Relaxed structures from a DFT study of Ru(cymene)(tmm) adsorbed on Ru(0001) precovered with 10.1 H per nm²

They can include metastable forms and reference structures, such as a clean host or a free molecule. Learned potentials proposed many of the starting structures, and made any amorphous part.

A slab (H16Ru100), relaxed in rev-vdW-DF2 with the first 50 atoms held:
116
Lattice="13.5531 0 0 -6.7765 11.7373 0 0 0 27.5" pbc="T T F"
Ru 0 1.565 6
Ru 2.711 1.565 6
Ru 5.421 1.565 6
Ru 8.132 1.565 6
Ru 10.842 1.565 6
Ru -1.355 3.912 6
Ru 1.355 3.912 6
Ru 4.066 3.912 6
Ru 6.777 3.912 6
Ru 9.487 3.912 6
Ru -2.711 6.26 6
Ru 0 6.26 6
Ru 2.711 6.26 6
Ru 5.421 6.26 6
Ru 8.132 6.26 6
Ru -4.066 8.607 6
Ru -1.355 8.607 6
Ru 1.355 8.607 6
Ru 4.066 8.607 6
Ru 6.776 8.607 6
Ru -5.421 10.955 6
Ru -2.711 10.955 6
Ru 0 10.955 6
Ru 2.711 10.955 6
Ru 5.421 10.955 6
Ru 1.355 0.782 8.138
Ru 4.066 0.782 8.138
Ru 6.777 0.782 8.138
Ru 9.487 0.782 8.138
Ru 12.198 0.782 8.138
Ru 0 3.13 8.138
Ru 2.711 3.13 8.138
Ru 5.421 3.13 8.138
Ru 8.132 3.13 8.138
Ru 10.843 3.13 8.138
Ru -1.355 5.477 8.138
Ru 1.355 5.477 8.138
Ru 4.066 5.477 8.138
Ru 6.777 5.477 8.138
Ru 9.487 5.477 8.138
Ru -2.711 7.825 8.138
Ru 0 7.825 8.138
Ru 2.711 7.825 8.138
Ru 5.421 7.825 8.138
Ru 8.132 7.825 8.138
Ru -4.066 10.172 8.138
Ru -1.355 10.172 8.138
Ru 1.355 10.172 8.138
Ru 4.066 10.172 8.138
Ru 6.777 10.172 8.138
Ru 0 1.563 10.268
Ru 2.711 1.564 10.268
Ru 5.422 1.564 10.261
Ru 8.133 1.564 10.264
Ru 10.842 1.563 10.268
Ru -1.355 3.915 10.258
Ru 1.355 3.915 10.258
Ru 4.068 3.915 10.262
Ru 6.778 3.912 10.259
Ru 9.486 3.915 10.262
Ru -2.704 6.262 10.261
Ru 0.001 6.259 10.271
Ru 2.706 6.257 10.251
Ru 5.422 6.259 10.264
Ru 8.137 6.256 10.262
Ru -4.062 8.604 10.258
Ru -1.354 8.6 10.26
Ru 1.358 8.603 10.265
Ru 4.067 8.607 10.264
Ru 6.779 8.606 10.269
Ru -5.418 10.954 10.27
Ru -2.705 10.953 10.263
Ru -0.001 10.953 10.265
Ru 2.709 10.954 10.268
Ru 5.424 10.954 10.27
Ru -1.358 5.487 12.324
Ru 1.356 5.488 12.324
Ru 4.032 5.501 12.341
Ru 9.525 5.495 12.344
Ru -2.703 7.82 12.322
Ru -0.008 7.822 12.325
Ru 2.706 7.792 12.34
Ru -1.351 10.13 12.344
Ru 1.354 0.782 12.391
Ru 4.064 0.759 12.391
Ru 6.778 0.759 12.391
Ru 9.494 0.778 12.39
Ru 12.2 0.783 12.39
Ru 5.401 3.139 12.387
Ru 8.152 3.142 12.389
Ru 0.002 3.168 12.36
Ru 2.7 3.159 12.362
Ru 10.856 3.158 12.361
Ru 6.775 5.498 12.392
Ru 5.407 7.816 12.362
Ru 8.167 7.822 12.361
Ru -4.045 10.144 12.362
Ru 1.334 10.142 12.365
Ru 4.064 10.15 12.391
Ru 6.783 10.167 12.393
H 0.001 0.005 13.437
H -1.351 2.409 13.42
H 1.354 2.409 13.419
H 4.061 2.368 13.414
H 6.774 2.353 13.399
H 9.488 2.374 13.422
H 5.4 4.708 13.409
H 8.145 4.71 13.411
H 6.78 7.017 13.424
H 2.678 9.34 13.417
H -5.373 9.36 13.432
H 5.402 9.373 13.432
H -4.045 11.726 13.425
H -1.354 11.714 13.421
H 1.336 11.725 13.424
H 4.06 11.734 13.428
